Relaxed surfaces of Pd3GeSn2 (P21/c)

Miller indices refer to the conventional cell with roughly a = 11.3 Å, b = 6.5 Å, c = 6.0 Å, beta = 90.1°. A slab's termination, or an adsorbate's site, needn't be the most stable one. Unless it was free, the lattice is the bulk crystal's, which may come from another functional.

A (010) slab with C added as an adsorbate (1 C, 8 Ge, 24 Pd and 16 Sn atoms), relaxed in RPBE with the first 35 atoms held:
49
Lattice="6.139 0 0 0.0134 11.4908 0 0 0 26.5916" pbc="T T F"
Ge 1.982 10.491 5.819
Sn 1.929 2.721 6.18
Sn 1.951 6.888 6.271
Pd 0.233 0.546 6.902
Pd 0.221 4.805 6.909
Pd 0.188 9.027 6.924
Pd 3.112 0.586 7.492
Pd 3.174 9.033 7.514
Pd 3.167 4.761 7.557
Sn 4.96 2.692 7.885
Sn 4.937 6.862 7.956
Ge 4.998 10.575 8.39
Ge 1.264 0.892 9.219
Sn 1.243 4.642 9.426
Sn 1.265 8.694 9.422
Pd 3.098 2.583 9.964
Pd 3.079 6.688 10.02
Pd 3.078 10.723 10.114
Pd 6.078 2.524 10.665
Pd 6.099 6.675 10.717
Pd 6.128 10.761 10.778
Sn 4.314 4.652 11.396
Sn 4.325 8.682 11.485
Ge 4.245 0.938 11.604
Ge 1.908 10.553 12.488
Sn 1.828 2.809 12.606
Sn 1.838 6.838 12.695
Pd 0.024 0.73 13.314
Pd 0.054 4.816 13.374
Pd 0.075 8.967 13.426
Pd 3.075 0.767 13.978
Pd 3.074 4.803 14.072
Pd 3.054 8.908 14.127
Sn 4.888 2.797 14.669
Sn 4.91 6.849 14.665
Ge 4.898 10.579 14.861
Ge 1.176 0.906 15.679
Sn 1.249 4.548 16.166
Sn 1.145 8.854 16.221
Pd 2.948 6.751 16.516
Pd 3.009 10.851 16.579
Pd 3.006 2.365 16.672
Pd 5.944 2.398 17.186
Pd 5.964 6.654 17.152
Pd 5.836 11.056 17.209
C 4.499 1.066 17.791
Sn 4.183 4.624 17.817
Sn 4.249 8.74 17.931
Ge 2.972 0.713 18.894

A (010) slab with C added as an adsorbate (1 C, 8 Ge, 24 Pd and 16 Sn atoms), relaxed in RPBE with the first 35 atoms held:
49
Lattice="6.139 0 0 0.0134 11.4908 0 0 0 26.5916" pbc="T T F"
Ge 1.982 10.491 5.819
Sn 1.929 2.721 6.18
Sn 1.951 6.888 6.271
Pd 0.233 0.546 6.902
Pd 0.221 4.805 6.909
Pd 0.188 9.027 6.924
Pd 3.112 0.586 7.492
Pd 3.174 9.033 7.514
Pd 3.167 4.761 7.557
Sn 4.96 2.692 7.885
Sn 4.937 6.862 7.956
Ge 4.998 10.575 8.39
Ge 1.264 0.892 9.219
Sn 1.243 4.642 9.426
Sn 1.265 8.694 9.422
Pd 3.098 2.583 9.964
Pd 3.079 6.688 10.02
Pd 3.078 10.723 10.114
Pd 6.078 2.524 10.665
Pd 6.099 6.675 10.717
Pd 6.128 10.761 10.778
Sn 4.314 4.652 11.396
Sn 4.325 8.682 11.485
Ge 4.245 0.938 11.604
Ge 1.908 10.553 12.488
Sn 1.828 2.809 12.606
Sn 1.838 6.838 12.695
Pd 0.024 0.73 13.314
Pd 0.054 4.816 13.374
Pd 0.075 8.967 13.426
Pd 3.075 0.767 13.978
Pd 3.074 4.803 14.072
Pd 3.054 8.908 14.127
Sn 4.888 2.797 14.669
Sn 4.91 6.849 14.665
Ge 4.891 10.605 14.896
Ge 1.187 0.916 15.699
Sn 1.203 4.597 16.11
Sn 1.231 8.782 16.228
Pd 2.967 2.522 16.53
Pd 2.988 6.609 16.584
Pd 3.054 10.918 16.634
Pd 6.015 2.468 17.146
Pd 5.962 6.662 17.184
Pd 5.941 10.94 17.204
Sn 4.22 8.742 17.804
C 4.179 2.604 18.238
Sn 4.257 4.745 18.292
Ge 4.419 0.807 18.798

A (010) slab (8 Ge, 24 Pd and 16 Sn atoms), relaxed in RPBE with the first 35 atoms held:
48
Lattice="6.139 0 0 0.0134 11.4908 0 0 0 26.5916" pbc="T T F"
Ge 1.982 10.491 5.819
Sn 1.929 2.721 6.18
Sn 1.951 6.888 6.271
Pd 0.233 0.546 6.902
Pd 0.221 4.805 6.909
Pd 0.188 9.027 6.924
Pd 3.112 0.586 7.492
Pd 3.174 9.033 7.514
Pd 3.167 4.761 7.557
Sn 4.96 2.692 7.885
Sn 4.937 6.862 7.956
Ge 4.998 10.575 8.39
Ge 1.264 0.892 9.219
Sn 1.243 4.642 9.426
Sn 1.265 8.694 9.422
Pd 3.098 2.583 9.964
Pd 3.079 6.688 10.02
Pd 3.078 10.723 10.114
Pd 6.078 2.524 10.665
Pd 6.099 6.675 10.717
Pd 6.128 10.761 10.778
Sn 4.314 4.652 11.396
Sn 4.325 8.682 11.485
Ge 4.245 0.938 11.604
Ge 1.908 10.553 12.488
Sn 1.828 2.809 12.606
Sn 1.838 6.838 12.695
Pd 0.024 0.73 13.314
Pd 0.054 4.816 13.374
Pd 0.075 8.967 13.426
Pd 3.075 0.767 13.978
Pd 3.074 4.803 14.072
Pd 3.054 8.908 14.127
Sn 4.888 2.797 14.669
Sn 4.91 6.849 14.665
Ge 4.889 10.603 14.876
Ge 1.153 0.907 15.708
Sn 1.218 4.625 16.141
Sn 1.194 8.801 16.213
Pd 2.989 6.73 16.545
Pd 2.983 2.45 16.578
Pd 3.043 10.907 16.613
Pd 5.963 2.463 17.17
Pd 5.938 6.683 17.191
Pd 5.918 10.937 17.2
Sn 4.209 4.598 17.813
Sn 4.239 8.769 17.916
Ge 4.18 1.004 18.283

A (010) slab with CH3 added as an adsorbate (1 C, 8 Ge, 3 H, 24 Pd and 16 Sn atoms), relaxed in RPBE with the first 35 atoms held:
52
Lattice="6.139 0 0 0.0134 11.4908 0 0 0 26.5916" pbc="T T F"
Ge 1.982 10.491 5.819
Sn 1.929 2.721 6.18
Sn 1.951 6.888 6.271
Pd 0.233 0.546 6.902
Pd 0.221 4.805 6.909
Pd 0.188 9.027 6.924
Pd 3.112 0.586 7.492
Pd 3.174 9.033 7.514
Pd 3.167 4.761 7.557
Sn 4.96 2.692 7.885
Sn 4.937 6.862 7.956
Ge 4.998 10.575 8.39
Ge 1.264 0.892 9.219
Sn 1.243 4.642 9.426
Sn 1.265 8.694 9.422
Pd 3.098 2.583 9.964
Pd 3.079 6.688 10.02
Pd 3.078 10.723 10.114
Pd 6.078 2.524 10.665
Pd 6.099 6.675 10.717
Pd 6.128 10.761 10.778
Sn 4.314 4.652 11.396
Sn 4.325 8.682 11.485
Ge 4.245 0.938 11.604
Ge 1.908 10.553 12.488
Sn 1.828 2.809 12.606
Sn 1.838 6.838 12.695
Pd 0.024 0.73 13.314
Pd 0.054 4.816 13.374
Pd 0.075 8.967 13.426
Pd 3.075 0.767 13.978
Pd 3.074 4.803 14.072
Pd 3.054 8.908 14.127
Sn 4.888 2.797 14.669
Sn 4.91 6.849 14.665
Ge 4.89 10.584 14.87
Ge 1.17 0.915 15.724
Sn 1.196 4.624 16.119
Sn 1.169 8.814 16.188
Pd 2.965 6.743 16.528
Pd 2.965 2.492 16.574
Pd 3.033 10.876 16.599
Pd 5.972 2.484 17.192
Pd 5.935 6.686 17.188
Pd 5.925 10.93 17.215
Sn 4.198 4.623 17.801
Sn 4.231 8.757 17.913
Ge 4.192 0.998 18.201
C 3.592 1.024 20.119
H 2.498 1.081 20.157
H 3.934 0.104 20.61
H 4.029 1.895 20.622

A (010) slab with CH3 added as an adsorbate (1 C, 8 Ge, 3 H, 24 Pd and 16 Sn atoms), relaxed in RPBE with the first 35 atoms held:
52
Lattice="6.139 0 0 0.0134 11.4908 0 0 0 26.5916" pbc="T T F"
Ge 1.982 10.491 5.819
Sn 1.929 2.721 6.18
Sn 1.951 6.888 6.271
Pd 0.233 0.546 6.902
Pd 0.221 4.805 6.909
Pd 0.188 9.027 6.924
Pd 3.112 0.586 7.492
Pd 3.174 9.033 7.514
Pd 3.167 4.761 7.557
Sn 4.96 2.692 7.885
Sn 4.937 6.862 7.956
Ge 4.998 10.575 8.39
Ge 1.264 0.892 9.219
Sn 1.243 4.642 9.426
Sn 1.265 8.694 9.422
Pd 3.098 2.583 9.964
Pd 3.079 6.688 10.02
Pd 3.078 10.723 10.114
Pd 6.078 2.524 10.665
Pd 6.099 6.675 10.717
Pd 6.128 10.761 10.778
Sn 4.314 4.652 11.396
Sn 4.325 8.682 11.485
Ge 4.245 0.938 11.604
Ge 1.908 10.553 12.488
Sn 1.828 2.809 12.606
Sn 1.838 6.838 12.695
Pd 0.024 0.73 13.314
Pd 0.054 4.816 13.374
Pd 0.075 8.967 13.426
Pd 3.075 0.767 13.978
Pd 3.074 4.803 14.072
Pd 3.054 8.908 14.127
Sn 4.888 2.797 14.669
Sn 4.91 6.849 14.665
Ge 4.893 10.601 14.869
Ge 1.166 0.935 15.721
Sn 1.242 4.629 16.143
Sn 1.2 8.783 16.216
Pd 2.991 2.49 16.592
Pd 2.994 6.723 16.568
Pd 3.042 10.896 16.599
Pd 5.962 2.496 17.173
Pd 5.935 6.656 17.187
Pd 5.933 10.938 17.183
Sn 4.209 4.618 17.91
Sn 4.255 8.766 17.891
Ge 4.19 1.005 18.24
C 3.764 4.645 20.087
H 2.679 4.555 20.222
H 4.117 5.591 20.514
H 4.27 3.798 20.567
